Relaxed structures from a DFT study of interstitial H in a stack of monoclinic HfO2(001) between TaN(001) electrodes

They can include metastable forms and reference structures, such as a clean host or a free molecule. Learned potentials proposed many of the starting structures, and made any amorphous part.

A periodic cell (HHf60N65O120Ta65), relaxed in r2SCAN:
311
Lattice="11.465 0 0 0.1213 11.555 0 -0.4724 -0.1275 27.6599" pbc="T T T"
Ta 7.638 6.769 0.044
Ta 5.306 8.224 0.01
N 7.372 8.983 0.042
Ta 6.761 11.222 0.008
Ta 11.3 0.106 0.094
Ta 8.793 2.335 0.056
Ta 1.748 3.213 0.097
Ta 5.944 3.798 0.083
Ta 10.266 4.707 0.137
Ta 0.927 7.467 0.139
Ta 9.689 9.311 0.105
Ta 2.708 10.212 0.052
N 9.201 11.519 0.093
N 8.117 4.441 0.16
N 0.96 5.228 0.153
Ta 3.133 5.771 0.23
N 3.077 7.963 0.25
Ta 6.189 1.687 1.961
Ta 5.806 6.415 2.023
Ta 9.998 7.343 2.028
Ta 10.689 2.682 2.063
N 7.979 6.663 2.149
Ta 0.276 9.773 2.07
Ta 4.596 10.723 2.06
Ta 9.234 0.022 2.204
N 11.372 0.53 2.198
Ta 2.143 0.7 2.152
N 8.403 2.026 2.195
N 1.46 3.038 2.204
Ta 3.603 3.726 2.194
N 6.008 3.992 2.196
N 10.363 4.997 2.225
N 3.887 5.829 2.244
N 5.1 8.533 2.178
Ta 7.318 8.837 2.246
N 2.461 9.998 2.208
N 6.892 11.111 2.162
N 4.101 1.447 2.293
Ta 8.237 4.191 2.321
Ta 1.151 5.301 2.305
N 0.622 7.585 2.315
Ta 2.773 7.689 2.289
N 9.473 9.466 2.299
N 6.318 1.844 4.179
N 8.083 4.998 4.241
N 1.96 1.001 4.314
N 10.921 2.596 4.323
N 3.928 3.55 4.327
Ta 6.216 3.957 4.323
Ta 10.138 4.539 4.31
N 5.593 6.217 4.344
Ta 7.788 6.99 4.272
N 9.989 7.31 4.304
N 7.453 9.225 4.309
N 0.438 9.765 4.283
N 4.683 10.513 4.264
N 8.789 0.017 4.357
Ta 11.116 0.435 4.406
Ta 8.553 2.184 4.406
Ta 1.717 3.287 4.362
N 0.665 5.182 4.352
Ta 3.364 5.798 4.379
N 3.01 8.054 4.409
Ta 5.352 8.395 4.351
Ta 9.723 9.585 4.423
Ta 2.554 10.371 4.363
Ta 4.258 1.198 4.508
Ta 0.761 7.351 4.493
Ta 6.728 11.232 4.524
H 7.332 0.791 5.734
Ta 8.187 4.376 6.272
N 10.367 4.643 6.443
Ta 1.035 5.211 6.448
N 8.032 6.574 6.438
Ta 7.309 8.647 6.37
N 0.264 0.648 6.474
Ta 2.337 0.823 6.495
Ta 10.614 2.444 6.548
N 1.471 3.05 6.49
Ta 3.578 3.885 6.476
N 5.992 4.058 6.514
N 3.794 6.013 6.54
Ta 10.136 6.909 6.514
Ta 2.697 7.82 6.519
N 0.566 8.024 6.519
N 5.018 8.447 6.508
N 9.463 9.27 6.535
Ta 0.077 10.079 6.462
N 2.452 10.136 6.481
Ta 4.76 10.639 6.514
Ta 8.803 0.011 6.627
N 4.191 1.901 6.578
Ta 6.299 1.867 6.623
Ta 5.824 6.298 6.635
N 6.889 10.602 6.587
N 8.451 2.351 6.709
Ta 11.125 0.541 8.535
N 8.158 4.452 8.517
Ta 10.18 4.973 8.541
Ta 3.032 5.839 8.543
Ta 0.605 7.226 8.514
Ta 4.348 0.935 8.564
Ta 1.91 3.202 8.583
N 3.88 3.811 8.612
Ta 5.423 8.357 8.587
N 7.389 8.825 8.585
Ta 9.609 9.506 8.608
N 0.161 9.829 8.617
Ta 2.151 10.375 8.567
N 4.698 10.355 8.623
Ta 6.863 11.125 8.624
N 2.096 1.001 8.663
Ta 8.502 1.947 8.745
Ta 6.057 4.208 8.68
Ta 7.72 6.613 8.661
N 9.903 7.16 8.666
N 2.634 8.118 8.746
N 10.524 2.745 8.792
N 0.952 5.086 8.77
N 6.321 1.834 8.879
N 5.456 6.233 8.936
N 9.084 11.506 8.98
O 0.031 1.269 10.642
O 10.079 5.039 10.588
O 5.132 8.252 10.626
O 9.503 8.939 10.648
O 1.761 10.2 10.626
O 6.879 10.707 10.649
O 4.225 0.127 10.687
O 2.391 3.07 10.671
O 3.155 6.162 10.704
O 0.441 7.405 10.652
O 6.346 4.225 10.764
Hf 2.287 8.151 10.82
O 7.703 6.707 10.872
Hf 10.523 3.096 11.027
Hf 5.755 6.22 11.147
Hf 9.944 6.959 11.442
Hf 3.395 1.616 11.592
Hf 5.104 10.037 11.608
Hf 7.18 2.585 11.71
Hf 8.435 10.125 11.796
Hf 2.509 4.687 11.944
Hf 0.536 11.335 11.874
O 5.212 2.185 12.195
O 0.53 4.312 12.236
O 9.979 11.275 12.187
O 3.363 9.05 12.307
O 9.176 2.803 12.617
O 4.472 5.02 12.722
O 2.172 0.476 12.757
O 6.736 9.658 12.928
O 7.542 0.658 12.994
O 9.724 5.529 13.116
O 5.668 7.189 13.066
O 2.972 2.962 13.225
O 9.036 8.407 13.158
O 0.842 9.721 13.166
O -0.059 1.222 13.539
O 6.906 3.659 13.466
O 2.194 6.03 13.488
O 4.625 10.912 13.454
Hf 9.407 0.939 13.95
Hf 0.148 5.561 13.923
Hf 4.915 3.287 14.021
Hf 2.727 10.113 14
Hf 7.217 7.91 14.113
Hf 8.636 4.295 14.339
Hf 4.062 6.522 14.315
Hf 10.901 8.766 14.289
Hf 6.385 11.27 14.436
Hf 1.607 1.919 14.464
O 9.892 10.618 14.697
O 7.716 6.084 14.799
O 3.263 8.366 14.824
O 5.436 1.534 14.891
O 0.774 3.738 14.853
O 9.487 2.563 15.331
O 0.357 7.178 15.329
O 2.584 0.249 15.384
O 4.966 4.899 15.356
O 7.242 9.525 15.413
O 7.947 0.513 15.661
O 3.416 2.816 15.746
O 10.269 5.097 15.656
O 5.74 7.441 15.698
O 1.22 9.706 15.661
O 9.766 8.474 16.099
O 7.512 3.923 16.189
O 2.975 6.201 16.154
O 5.267 10.864 16.195
O 0.63 1.609 16.278
Hf 11.185 3.429 16.623
Hf 6.611 5.726 16.622
Hf 2.066 8.02 16.569
Hf 8.972 10.353 16.575
Hf 4.28 1.143 16.66
Hf 8.001 2.145 17.032
Hf 10.334 6.732 16.991
Hf 5.791 9.073 17.041
Hf 1.267 11.326 17.015
Hf 3.442 4.453 17.055
O 10.707 11.088 17.334
O 8.338 6.395 17.427
O 3.791 8.713 17.438
O 6.022 1.757 17.519
O 1.457 4.084 17.481
O 0.763 7.012 17.94
O 3.007 0.093 18.006
O 9.897 2.387 18.01
O 5.344 4.713 18.021
O 7.68 9.337 17.959
O 1.515 9.471 18.226
O 8.315 0.253 18.252
O 10.638 4.843 18.277
O 6.089 7.168 18.332
O 3.767 2.568 18.38
O 9.975 7.7 18.833
O 0.762 0.802 18.925
O 7.649 3.182 18.886
O 3.079 5.503 18.86
O 5.419 10.144 18.851
Hf 10.221 0.51 19.211
Hf 7.981 7.428 19.243
Hf 3.413 9.778 19.197
Hf 5.65 2.851 19.325
Hf 1.063 5.169 19.263
Hf 0.254 8.438 19.584
Hf 7.153 10.835 19.603
Hf 2.466 1.595 19.72
Hf 9.404 3.83 19.674
Hf 4.815 6.129 19.702
O 10.596 10.141 19.826
O 8.475 5.63 20.102
O 3.974 7.979 20.076
O 6.215 1.122 20.217
O 1.578 3.429 20.193
O 1.183 6.806 20.532
O 7.994 9.13 20.494
O 3.52 11.452 20.598
O 10.292 2.149 20.663
O 5.714 4.468 20.678
O 1.954 9.372 20.749
O 8.72 0.115 20.856
O 10.989 4.74 20.897
O 6.532 6.996 21.01
O 4.201 2.455 21.074
O 3.639 5.768 21.503
O 10.686 8.118 21.499
O 6.109 10.549 21.478
O 1.504 1.322 21.551
O 8.274 3.444 21.62
Hf 9.713 9.867 21.738
Hf 2.753 7.624 21.773
Hf 0.435 3.071 21.933
Hf 7.402 5.253 21.905
Hf 5.121 0.816 22.03
O 0.044 10.843 22.145
Hf 2.13 10.986 22.124
Hf 6.453 8.741 22.156
Hf 8.727 1.58 22.269
Hf 10.843 6.287 22.432
Hf 4.217 4.129 22.499
O 4.519 8.174 22.748
O 8.903 6.009 22.976
O 8.317 8.91 22.978
O 6.844 1.361 23.084
O 2.261 3.417 23.071
O 1.504 6.698 23.205
O 4.002 11.182 23.196
O 5.923 5.05 23.29
O 2.282 9.123 23.251
O 10.454 2.016 23.36
O 0.003 4.515 23.375
O 9.182 11.295 23.431
O 4.546 2.223 23.729
O 1.582 0.442 24.049
Hf -0.384 -0.06 24.089
O 6.16 9.451 24.081
O 10.816 7.108 24.303
O 3.588 5.074 24.374
Hf 4.106 9.388 24.402
O -0.296 9.637 24.525
Hf 1.592 5.029 24.566
Hf 7.962 10.116 24.644
Hf 2.727 1.89 24.711
Hf 1.07 8.279 24.727
Hf 6.135 1.843 25.213
Hf 5.318 5.799 25.325
Hf 9.227 6.698 25.439
Hf 10.203 2.736 25.526
O 1.23 3.132 25.527
O 8.23 2.246 25.558
O 7.228 6.423 25.558
O 4.586 7.779 25.561
O 6.757 11.398 25.606
O 5.746 3.8 25.708
O 9.861 4.742 25.672
O 8.901 8.812 25.72
O 2.437 9.538 25.68
O 10.643 0.668 25.824
O 1.46 6.567 25.911
N 6.097 1.652 27.437
N 0.018 9.433 27.448
N 5.027 5.867 27.498
N 9.507 6.861 27.531
N 4.333 10.458 27.49
N 1.546 0.767 27.644
Ta 3.811 1.206 27.585
N 10.543 2.517 27.586
N 3.373 3.449 27.652

A periodic cell (HHf60N65O120Ta65), relaxed in r2SCAN:
311
Lattice="11.465 0 0 0.1213 11.555 0 -0.4724 -0.1275 27.6599" pbc="T T T"
Ta 11.217 0.118 0.041
Ta 6.801 11.182 0.018
N 9.024 0.041 0.079
Ta 8.797 2.347 0.054
Ta 1.867 2.973 0.082
Ta 5.943 3.816 0.081
Ta 3.24 5.906 0.116
Ta 7.579 6.758 0.1
Ta 1.031 7.443 0.15
N 3.087 8.095 0.095
N 7.339 8.95 0.06
Ta 9.742 9.458 0.115
N 8.136 4.46 0.18
Ta 10.279 4.742 0.191
N 1.149 5.206 0.288
Ta 6.172 1.692 1.948
Ta 5.63 6.39 2.023
Ta 4.63 10.825 1.969
N 11.386 0.455 2.113
Ta 2.145 0.864 2.078
Ta 10.692 2.691 2.059
Ta 3.772 3.403 2.06
Ta 10.026 7.368 2.128
Ta 0.222 9.649 2.105
N 2.447 10.127 2.146
Ta 9.199 0.032 2.239
N 8.396 2.027 2.206
N 1.504 3.066 2.221
N 5.966 4.004 2.219
N 10.312 4.972 2.245
N 3.575 5.599 2.202
N 7.864 6.683 2.178
Ta 2.883 7.79 2.183
N 5 8.59 2.189
Ta 7.184 8.827 2.239
N 9.311 9.445 2.218
N 6.875 11.12 2.183
Ta 8.169 4.179 2.341
N 0.663 7.443 2.308
Ta 1.382 5.334 2.427
N 4.177 1.343 2.602
N 4.647 10.561 4.209
Ta 11.114 0.372 4.303
N 1.903 0.96 4.312
N 6.318 1.766 4.329
N 10.813 2.527 4.321
N 3.892 3.526 4.332
Ta 10.076 4.517 4.289
N 0.593 5.049 4.344
N 8 4.984 4.28
N 5.572 6.241 4.329
Ta 7.673 6.99 4.282
N 9.979 7.277 4.303
N 7.474 9.215 4.3
Ta 9.731 9.548 4.344
N 0.484 9.655 4.268
N 8.807 0.031 4.433
Ta 8.515 2.18 4.405
Ta 1.746 3.224 4.396
Ta 6.166 3.877 4.365
Ta 3.417 5.781 4.399
N 3.003 8.067 4.403
Ta 5.289 8.429 4.368
Ta 2.56 10.381 4.351
Ta 0.764 7.318 4.466
Ta 6.694 11.181 4.502
Ta 4.203 1.188 4.638
H 1.958 6.354 5.497
Ta 8.149 4.299 6.281
N 10.308 4.685 6.417
N 7.994 6.67 6.43
Ta 7.264 8.791 6.368
Ta 0.162 10.029 6.415
N 0.023 0.65 6.479
N 1.435 2.995 6.508
Ta 3.57 3.859 6.526
N 5.964 4.048 6.533
Ta 0.978 5.132 6.478
Ta 10.131 6.904 6.498
N 0.57 7.986 6.504
N 4.986 8.469 6.525
N 9.502 9.307 6.492
N 2.46 10.114 6.473
Ta 4.702 10.614 6.534
Ta 9.084 0.031 6.641
Ta 2.241 0.814 6.555
Ta 6.281 1.587 6.636
N 8.365 2.194 6.644
Ta 10.549 2.521 6.577
N 3.791 6.001 6.572
Ta 2.72 7.861 6.572
N 7.074 11.008 6.574
N 4.155 1.884 6.694
Ta 5.804 6.356 6.663
N 8.14 4.431 8.507
Ta 10.177 4.959 8.543
Ta 0.599 7.227 8.511
Ta 11.177 0.493 8.595
Ta 4.32 0.896 8.623
Ta 1.901 3.189 8.616
Ta 2.995 5.864 8.557
Ta 7.724 6.604 8.644
N 9.897 7.156 8.636
Ta 5.45 8.355 8.609
N 7.419 8.852 8.574
Ta 9.602 9.467 8.608
N 0.145 9.782 8.597
Ta 2.123 10.371 8.586
N 4.779 10.365 8.636
N 2.062 1.012 8.713
N 3.846 3.862 8.651
Ta 6.035 4.221 8.661
Ta 6.952 11.098 8.667
Ta 8.471 1.942 8.757
N 10.531 2.73 8.782
N 0.926 5.072 8.79
N 2.64 8.139 8.778
N 6.287 1.768 8.91
N 5.463 6.222 8.944
N 9.136 11.505 8.976
O 10.054 5.035 10.588
O 0.405 7.399 10.645
O 5.187 8.232 10.644
O 9.489 8.919 10.647
O 1.722 10.196 10.643
O 4.191 0.043 10.724
O 0.011 1.251 10.655
O 2.358 3.07 10.687
O 6.344 4.197 10.748
O 3.131 6.173 10.713
O 6.89 10.689 10.681
Hf 2.243 8.154 10.839
O 7.713 6.685 10.863
Hf 10.512 3.095 11.014
Hf 5.769 6.203 11.154
Hf 9.939 6.945 11.461
Hf 3.411 1.608 11.562
Hf 5.115 9.996 11.645
Hf 7.183 2.565 11.703
Hf 8.448 10.105 11.822
Hf 2.506 4.682 11.948
Hf 0.543 11.34 11.914
O 5.219 2.157 12.191
O 0.522 4.325 12.233
O 9.986 11.263 12.2
O 3.361 9.029 12.307
O 9.183 2.786 12.614
O 4.482 5.016 12.713
O 2.193 0.475 12.767
O 7.549 0.648 13.006
O 6.758 9.647 12.958
O 9.723 5.518 13.122
O 5.681 7.181 13.074
O 2.982 2.957 13.213
O 9.046 8.387 13.164
O 0.849 9.705 13.171
O 6.91 3.648 13.458
O 2.201 6.013 13.505
O 4.637 10.864 13.495
O -0.047 1.205 13.56
Hf 0.152 5.55 13.929
Hf 9.411 0.929 13.958
Hf 4.919 3.276 14.013
Hf 2.735 10.101 14.01
Hf 7.224 7.898 14.13
Hf 8.638 4.281 14.339
Hf 4.069 6.511 14.318
Hf 10.911 8.753 14.3
Hf 1.632 1.91 14.466
Hf 6.396 11.26 14.453
O 9.894 10.604 14.7
O 0.781 3.725 14.848
O 7.72 6.069 14.801
O 3.268 8.353 14.828
O 5.439 1.525 14.89
O 9.494 2.554 15.332
O 0.366 7.167 15.338
O 2.597 0.235 15.392
O 4.972 4.886 15.352
O 7.252 9.513 15.432
O 7.959 0.504 15.667
O 3.417 2.807 15.739
O 10.276 5.087 15.657
O 5.747 7.433 15.702
O 1.227 9.696 15.665
O 9.776 8.465 16.105
O 7.518 3.914 16.188
O 2.99 6.197 16.162
O 5.288 10.864 16.218
O 0.647 1.603 16.282
Hf 11.198 3.42 16.62
Hf 6.619 5.717 16.623
Hf 2.076 8.012 16.576
Hf 8.981 10.343 16.582
Hf 4.288 1.137 16.663
Hf 8.011 2.139 17.034
Hf 10.344 6.721 16.996
Hf 1.277 11.319 17.019
Hf 3.45 4.444 17.054
Hf 5.8 9.065 17.052
O 10.716 11.082 17.334
O 8.344 6.396 17.422
O 3.798 8.716 17.437
O 6.03 1.756 17.517
O 1.465 4.084 17.477
O 0.773 7.006 17.944
O 3.017 0.089 18.012
O 9.908 2.382 18.009
O 5.353 4.707 18.021
O 7.691 9.33 17.97
O 1.523 9.464 18.228
O 8.324 0.246 18.253
O 10.648 4.839 18.275
O 6.094 7.165 18.329
O 3.774 2.563 18.373
O 9.984 7.694 18.837
O 0.771 0.794 18.926
O 7.659 3.174 18.884
O 3.088 5.494 18.86
O 5.43 10.132 18.864
Hf 10.231 0.504 19.209
Hf 7.987 7.431 19.239
Hf 3.419 9.778 19.201
Hf 5.658 2.848 19.32
Hf 1.072 5.167 19.264
Hf 0.263 8.432 19.588
Hf 7.162 10.834 19.608
Hf 2.476 1.589 19.72
Hf 9.416 3.825 19.668
Hf 4.821 6.13 19.7
O 10.609 10.139 19.831
O 8.475 5.62 20.074
O 3.973 7.975 20.069
O 6.224 1.12 20.214
O 1.582 3.422 20.185
O 1.198 6.805 20.53
O 8.005 9.129 20.502
O 3.528 11.447 20.604
O 10.306 2.145 20.658
O 5.717 4.464 20.679
O 1.958 9.374 20.75
O 8.733 0.114 20.853
O 10.998 4.742 20.9
O 6.542 7 20.998
O 4.207 2.451 21.062
O 1.506 1.318 21.547
O 3.653 5.775 21.5
O 10.701 8.118 21.506
O 6.126 10.555 21.487
O 8.29 3.442 21.608
Hf 9.72 9.864 21.739
Hf 2.759 7.628 21.774
Hf 0.438 3.069 21.928
Hf 7.426 5.257 21.882
Hf 5.134 0.821 22.029
Hf 2.132 10.983 22.131
Hf 6.469 8.743 22.156
O 0.046 10.833 22.169
Hf 8.75 1.583 22.263
Hf 10.846 6.289 22.447
Hf 4.248 4.134 22.479
O 4.532 8.193 22.733
O 8.917 6.014 22.933
O 2.277 3.426 23.046
O 8.33 8.909 22.99
O 6.868 1.37 23.078
O 1.507 6.693 23.205
O 2.289 9.117 23.247
O 3.999 11.211 23.204
O 5.955 5.072 23.28
O 10.468 2.025 23.354
O 0.003 4.506 23.387
O 9.194 11.295 23.426
O 4.581 2.247 23.71
O 1.572 0.456 24.042
Hf -0.38 -0.063 24.108
O 6.169 9.47 24.075
O 3.626 5.075 24.338
O 10.817 7.112 24.327
Hf 4.113 9.403 24.4
Hf 1.628 5.013 24.535
O -0.266 9.648 24.589
Hf 7.962 10.136 24.639
Hf 2.74 1.902 24.667
Hf 1.081 8.259 24.749
Hf 6.187 1.878 25.193
Hf 5.364 5.803 25.276
Hf 10.235 2.806 25.518
O 1.239 3.136 25.511
O 4.608 7.78 25.527
O 8.254 2.312 25.553
O 7.275 6.441 25.613
Hf 9.274 6.765 25.557
O 2.433 9.596 25.631
O 6.768 11.43 25.592
O 5.787 3.825 25.699
O 9.913 4.808 25.734
O 10.566 0.714 25.809
O 8.908 8.87 25.767
O 1.548 6.519 25.909
N 6.077 1.657 27.429
N 4.374 10.45 27.386
N 1.49 0.674 27.473
Ta 3.748 1.235 27.464
N 3.398 3.53 27.493
N 5.01 5.886 27.458
N 10.557 2.593 27.574
N 0.065 9.52 27.556
Ta 2.266 10.19 27.636
N 9.501 6.935 27.651
Ta 4.742 8.127 27.655

A periodic cell (HHf60N65O120Ta65), relaxed in r2SCAN:
311
Lattice="11.465 0 0 0.1213 11.555 0 -0.4724 -0.1275 27.6599" pbc="T T T"
N 8.968 0.003 -0.002
Ta 1.849 2.97 0.038
Ta 5.181 8.203 0.013
N 0.434 9.79 0.024
Ta 2.673 10.323 0.006
Ta 6.731 11.171 0.011
Ta 11.186 0.317 0.073
Ta 8.765 2.232 0.053
Ta 5.979 3.81 0.098
N 1.071 5.064 0.052
Ta 3.18 5.773 0.137
Ta 7.538 6.774 0.097
Ta 0.926 7.275 0.122
N 7.264 8.938 0.073
Ta 9.775 9.488 0.097
N 8.138 4.422 0.159
Ta 10.269 4.745 0.155
N 2.979 7.993 0.233
Ta 2.148 0.927 2.045
Ta 6.183 1.728 1.961
Ta 10.69 2.744 2.039
Ta 4.634 10.872 1.961
Ta 3.77 3.394 2.056
Ta 1.178 5.483 2.142
Ta 5.596 6.375 2.058
Ta 10.186 7.266 2.075
N 11.388 0.58 2.183
N 8.443 2.025 2.191
N 1.506 3.139 2.186
N 5.977 4.037 2.232
N 10.389 5.046 2.228
N 3.493 5.59 2.234
N 7.876 6.72 2.172
N 5.004 8.629 2.203
N 9.368 9.326 2.154
Ta 0.207 9.846 2.205
N 2.471 10.213 2.175
N 6.914 11.131 2.165
Ta 9.328 11.506 2.167
Ta 8.22 4.224 2.324
N 0.818 7.742 2.328
Ta 2.964 7.784 2.319
Ta 7.147 8.828 2.255
N 4.186 1.349 2.634
N 4.684 10.619 4.217
N 1.915 0.976 4.316
N 6.347 1.788 4.332
N 10.829 2.579 4.318
N 3.843 3.579 4.319
Ta 10.163 4.582 4.269
N 8.057 5.005 4.296
N 0.903 5.13 4.258
N 5.54 6.251 4.347
Ta 7.69 6.996 4.292
N 10.03 7.278 4.272
N 7.479 9.234 4.294
Ta 9.728 9.52 4.263
N 0.497 9.675 4.334
N 8.887 0.062 4.384
Ta 11.156 0.369 4.357
Ta 8.562 2.243 4.354
Ta 1.726 3.101 4.39
Ta 6.21 3.906 4.355
Ta 3.278 5.805 4.397
Ta 5.29 8.434 4.391
Ta 2.587 10.439 4.372
Ta 0.819 7.409 4.516
N 3.027 8.181 4.464
Ta 6.718 11.21 4.51
Ta 4.195 1.251 4.669
H 1.939 6.483 5.658
Ta 8.226 4.289 6.288
N 10.267 4.938 6.323
N 8.042 6.69 6.438
Ta 7.309 8.801 6.366
N 9.526 9.282 6.431
Ta 0.166 10.092 6.432
N 11.333 0.748 6.546
N 1.444 3.024 6.508
Ta 3.593 3.906 6.522
N 6.005 4.086 6.518
Ta 0.976 5.148 6.515
Ta 10.214 7.031 6.46
N 5.008 8.526 6.537
N 2.474 10.198 6.515
Ta 4.737 10.681 6.541
Ta 9.156 -0.012 6.597
Ta 2.262 0.906 6.581
N 8.497 2.129 6.557
Ta 10.618 2.77 6.634
N 3.823 6.035 6.563
Ta 2.764 7.906 6.63
N 0.623 8.086 6.562
N 7.077 11.035 6.558
Ta 6.329 1.64 6.654
N 4.209 1.952 6.732
Ta 5.827 6.39 6.657
N 8.182 4.437 8.499
Ta 10.265 4.913 8.508
Ta 0.629 7.241 8.529
Ta 11.32 0.571 8.64
Ta 4.358 0.93 8.632
Ta 1.945 3.266 8.62
N 3.896 3.916 8.644
Ta 3.064 5.922 8.584
Ta 7.76 6.612 8.624
N 9.939 7.138 8.575
Ta 5.518 8.386 8.606
N 7.482 8.89 8.566
Ta 9.598 9.545 8.567
N 0.161 9.884 8.617
Ta 2.143 10.43 8.63
N 4.858 10.408 8.645
Ta 8.5 2.054 8.729
Ta 6.063 4.23 8.655
Ta 7.015 11.149 8.656
N 2.129 1.068 8.758
N 10.625 2.767 8.826
N 1.012 5.141 8.827
N 2.641 8.201 8.812
N 9.103 0.085 8.896
N 6.31 1.809 8.93
N 5.498 6.251 8.939
O 10.099 5.055 10.557
O 0.414 7.421 10.65
O 5.27 8.263 10.645
O 9.521 8.939 10.629
O 4.212 0.064 10.73
O 0.089 1.289 10.697
O 2.42 3.12 10.674
O 3.185 6.217 10.743
O 1.75 10.225 10.681
O 6.946 10.743 10.675
O 6.358 4.221 10.75
O 7.75 6.692 10.86
Hf 2.248 8.188 10.859
Hf 10.523 3.126 11.025
Hf 5.798 6.225 11.148
Hf 9.949 6.956 11.453
Hf 3.402 1.618 11.561
Hf 5.15 10.02 11.634
Hf 7.184 2.569 11.685
Hf 8.474 10.095 11.818
Hf 0.545 11.35 11.945
Hf 2.533 4.709 11.953
O 5.214 2.166 12.183
O 0.546 4.33 12.233
O 9.984 11.291 12.183
O 3.408 9.035 12.308
O 9.187 2.78 12.617
O 4.493 5.018 12.73
O 2.205 0.48 12.788
O 7.543 0.662 13.019
O 6.779 9.648 12.951
O 9.732 5.501 13.11
O 5.698 7.177 13.076
O 2.982 2.962 13.215
O 9.059 8.37 13.151
O 0.869 9.688 13.168
O 6.912 3.645 13.45
O 2.208 6.018 13.521
O 4.653 10.868 13.494
O -0.043 1.18 13.593
Hf 0.158 5.54 13.927
Hf 9.405 0.927 13.962
Hf 4.926 3.267 14.009
Hf 2.758 10.094 14.009
Hf 7.239 7.891 14.129
Hf 8.639 4.273 14.333
Hf 4.084 6.505 14.325
Hf 10.924 8.741 14.303
Hf 1.645 1.903 14.478
Hf 6.405 11.257 14.453
O 9.88 10.584 14.684
O 0.773 3.709 14.848
O 7.727 6.06 14.805
O 3.275 8.347 14.834
O 5.44 1.519 14.898
O 9.492 2.546 15.335
O 0.368 7.153 15.344
O 2.603 0.217 15.404
O 4.973 4.87 15.36
O 7.247 9.502 15.431
O 7.964 0.491 15.674
O 3.41 2.79 15.742
O 10.274 5.074 15.656
O 5.749 7.416 15.704
O 1.222 9.681 15.665
O 9.765 8.442 16.096
O 7.513 3.896 16.186
O 2.996 6.185 16.169
O 5.288 10.85 16.222
O 0.655 1.591 16.295
Hf 11.19 3.402 16.619
Hf 6.615 5.697 16.625
Hf 2.07 7.995 16.576
Hf 8.974 10.321 16.577
Hf 4.281 1.119 16.666
Hf 8.003 2.124 17.036
Hf 10.338 6.703 16.994
Hf 1.272 11.3 17.022
Hf 3.446 4.428 17.054
Hf 5.792 9.049 17.051
O 10.709 11.058 17.33
O 8.34 6.366 17.431
O 3.793 8.693 17.446
O 6.025 1.734 17.523
O 1.459 4.075 17.471
O 0.764 6.985 17.945
O 3.012 0.066 18.023
O 9.898 2.36 18.008
O 5.347 4.684 18.027
O 7.683 9.307 17.97
O 1.515 9.441 18.234
O 8.313 0.22 18.256
O 10.639 4.814 18.281
O 6.087 7.141 18.335
O 3.762 2.537 18.375
O 9.972 7.677 18.832
O 0.76 0.759 18.93
O 7.648 3.154 18.89
O 3.081 5.467 18.866
O 5.418 10.107 18.869
Hf 10.218 0.473 19.207
Hf 7.978 7.4 19.243
Hf 3.409 9.747 19.21
Hf 5.645 2.819 19.322
Hf 1.066 5.137 19.264
Hf 0.251 8.404 19.588
Hf 7.15 10.804 19.61
Hf 2.467 1.553 19.723
Hf 9.405 3.799 19.67
Hf 4.813 6.103 19.706
O 10.596 10.11 19.838
O 8.474 5.599 20.095
O 3.965 7.948 20.085
O 6.21 1.089 20.22
O 1.557 3.379 20.176
O 1.182 6.776 20.526
O 7.982 9.095 20.506
O 3.515 11.411 20.619
O 10.284 2.11 20.653
O 5.703 4.431 20.686
O 1.942 9.335 20.762
O 8.715 0.074 20.855
O 10.99 4.706 20.91
O 6.523 6.965 21.009
O 4.186 2.416 21.057
O 1.477 1.27 21.549
O 3.637 5.744 21.5
O 10.661 8.068 21.502
O 6.104 10.518 21.497
O 8.277 3.411 21.618
Hf 9.683 9.818 21.739
Hf 2.738 7.589 21.783
Hf 0.417 3.024 21.925
Hf 7.408 5.224 21.895
Hf 5.106 0.783 22.028
Hf 2.105 10.939 22.141
Hf 6.43 8.704 22.169
O 0.02 10.754 22.193
Hf 8.723 1.541 22.258
Hf 10.822 6.245 22.444
Hf 4.231 4.101 22.476
O 4.499 8.153 22.758
O 2.251 3.398 23.019
O 8.888 5.986 22.966
O 8.292 8.873 23.004
O 6.845 1.332 23.075
O 1.471 6.628 23.189
O 3.968 11.184 23.225
O 10.443 1.975 23.34
O 5.934 5.038 23.285
O 2.262 9.071 23.274
O -0.054 4.441 23.412
O 9.167 11.246 23.43
O 4.562 2.215 23.699
O 1.537 0.382 24.047
O 6.128 9.41 24.095
Hf -0.288 11.407 24.127
O 3.603 5.026 24.335
O 10.795 7.074 24.318
Hf 4.071 9.367 24.432
Hf 1.604 4.949 24.521
Hf 2.721 1.831 24.638
Hf 7.907 10.119 24.647
O -0.283 9.596 24.687
Hf 1.06 8.184 24.772
Hf 6.162 1.859 25.18
Hf 5.32 5.769 25.292
Hf 10.199 2.789 25.425
O 8.231 2.267 25.53
O 1.217 3.06 25.466
Hf 9.215 6.738 25.502
O 7.211 6.449 25.61
O 4.539 7.739 25.56
O 6.677 11.403 25.572
O 5.771 3.8 25.701
O 9.782 4.756 25.686
O 2.386 9.519 25.688
O 10.541 0.722 25.777
O 8.854 8.86 25.782
O 1.577 6.46 25.884
N 6.032 1.632 27.418
N 4.303 10.417 27.402
N 1.457 0.663 27.46
Ta 3.711 1.232 27.452
N 10.486 2.583 27.511
N 3.396 3.525 27.459
N 4.987 5.856 27.48
N 9.491 6.924 27.588
